Relaxed surfaces of Sb4TeSe5 (Pmn21)

Miller indices refer to the conventional cell with roughly a = 4.0 Å, b = 12.1 Å, c = 11.7 Å. A slab's termination, or an adsorbate's site, needn't be the most stable one. Unless it was free, the lattice is the bulk crystal's, which may come from another functional.

A (010) slab (8 Sb, 10 Se and 2 Te atoms), relaxed in r2SCAN+rVV10:
20
Lattice="4.0364 0 0 0 11.682 0 0 0 25.4361" pbc="T T F"
Se 0 8.025 7.081
Se 2.018 11.134 7.831
Sb 2.018 6.383 7.978
Sb 0 9.949 9.096
Se 0 4.302 9.177
Sb 2.018 2.075 10.055
Te 2.018 7.466 10.547
Se 0 0.561 11.094
Sb 0 5.327 11.556
Se 2.018 3.457 12.286
Se 0 9.298 13.151
Sb 2.018 11.168 13.88
Se 2.018 6.402 14.342
Te 0 1.625 14.89
Sb 0 7.916 15.381
Sb 2.018 4.108 16.341
Se 2.018 10.143 16.259
Sb 0 0.542 17.458
Se 0 5.293 17.606
Se 2.018 2.185 18.356

A (010) slab (8 Sb, 10 Se and 2 Te atoms), relaxed in r2SCAN+rVV10:
20
Lattice="4.0364 0 0 0 11.682 0 0 0 25.4526" pbc="T T F"
Se 0 9.33 7.171
Sb 2.018 11.059 7.928
Se 2.018 6.444 8.131
Te 0 1.743 8.856
Sb 0 7.688 9.361
Sb 2.018 3.945 10.153
Se 2.018 10.26 10.363
Se 0 5.325 11.336
Sb 0 0.555 11.411
Se 2.018 2.331 12.271
Se 0 8.172 13.182
Sb 2.018 6.396 14.042
Se 2.018 11.166 14.116
Se 0 4.419 15.09
Sb 0 9.786 15.3
Sb 2.018 1.847 16.092
Te 2.018 7.584 16.596
Se 0 0.603 17.322
Sb 0 5.218 17.525
Se 2.018 3.489 18.282

A (031) slab (24 Sb, 30 Se and 6 Te atoms), relaxed in r2SCAN+rVV10 with the first 30 atoms held:
60
Lattice="4.0364 0 0 0 37.0896 0 0 0 28.3872" pbc="T T F"
Te 2.018 22.803 11.66
Sb 0 20.427 11.88
Sb 2.018 6.582 12.034
Se 2.018 18.469 11.961
Sb 0 2.898 12.116
Sb 2.018 14.121 12.239
Se 0 35.546 12.486
Sb 0 10.514 12.578
Sb 2.018 33.61 12.682
Se 0 31.372 13.108
Sb 2.018 28.841 13.206
Se 2.018 4.298 13.467
Se 0 7.415 13.599
Se 0 27.154 13.816
Te 0 15.852 13.881
Se 2.018 12.442 14.22
Se 2.018 0.986 14.311
Se 0 23.671 14.788
Se 2.018 20.604 14.88
Sb 0 36.454 15.025
Te 2.018 33.841 15.485
Sb 0 31.465 15.704
Se 2.018 29.508 15.785
Sb 0 13.936 15.94
Sb 2.018 17.621 15.858
Sb 2.018 25.159 16.063
Se 0 9.495 16.311
Sb 0 21.552 16.402
Sb 2.018 7.558 16.506
Se 0 5.321 16.933
Se 0 1.135 7.3
Se 2.018 34.898 8.153
Sb 2.018 2.723 8.474
Se 0 24.502 8.595
Sb 2.018 22.571 8.891
Sb 0 36.307 9.134
Se 0 20.367 9.3
Sb 2.018 17.734 9.457
Se 0 16.03 9.785
Te 0 4.706 9.972
Se 2.018 27.189 10.413
Se 2.018 1.311 10.609
Se 0 12.613 10.978
Se 2.018 9.531 11.072
Sb 0 25.543 11.063
Sb 2.018 2.674 17.042
Se 2.018 15.349 17.273
Se 0 18.501 17.416
Se 0 0.987 17.644
Te 0 26.929 17.64
Se 2.018 23.533 18.079
Se 2.018 12.084 18.306
Sb 0 10.422 18.768
Te 2.018 7.744 19.309
Sb 0 5.344 19.496
Se 2.018 3.387 19.596
Sb 0 25.092 19.709
Sb 2.018 28.769 19.739
Se 2.018 26.499 21.083
Se 0 29.818 21.087

A (021) slab (16 Sb, 20 Se and 4 Te atoms), relaxed in r2SCAN+rVV10 with the first 20 atoms held:
40
Lattice="4.0364 0 0 0 26.3304 0 0 0 27.5747" pbc="T T F"
Sb 2.018 19 12.068
Sb 2.018 23.794 12.241
Se 0 21.518 12.338
Se 0 25.739 12.329
Se 0 17.243 12.426
Se 2.018 10.607 12.527
Sb 0 3.856 12.607
Se 0 13.655 12.882
Sb 2.018 7.513 13.062
Se 2.018 5.045 14.148
Sb 0 11.324 14.171
Sb 2.018 14.942 14.359
Se 2.018 1.646 14.502
Se 0 8.109 14.731
Se 2.018 19.285 14.716
Sb 0 21.233 14.92
Te 2.018 23.616 15.048
Sb 0 26.268 14.973
Se 2.018 12.993 16.076
Te 0 16.416 16.235
Se 0 2.82 7.588
Se 2.018 25.739 7.938
Sb 2.018 4.218 8.979
Sb 0 0.654 9.122
Te 0 5.958 10.753
Se 2.018 2.508 10.885
Sb 2.018 2.845 17.444
Sb 2.018 7.714 17.628
Se 0 5.475 17.665
Se 0 9.708 17.724
Se 0 1.093 17.803
Sb 0 14.255 17.976
Sb 2.018 17.933 18.555
Se 2.018 15.482 19.521
Se 2.018 12.018 20.036
Se 2.018 3.188 20.071
Se 0 18.737 20.067
Sb 0 5.139 20.222
Sb 0 10.306 20.269
Te 2.018 7.533 20.421
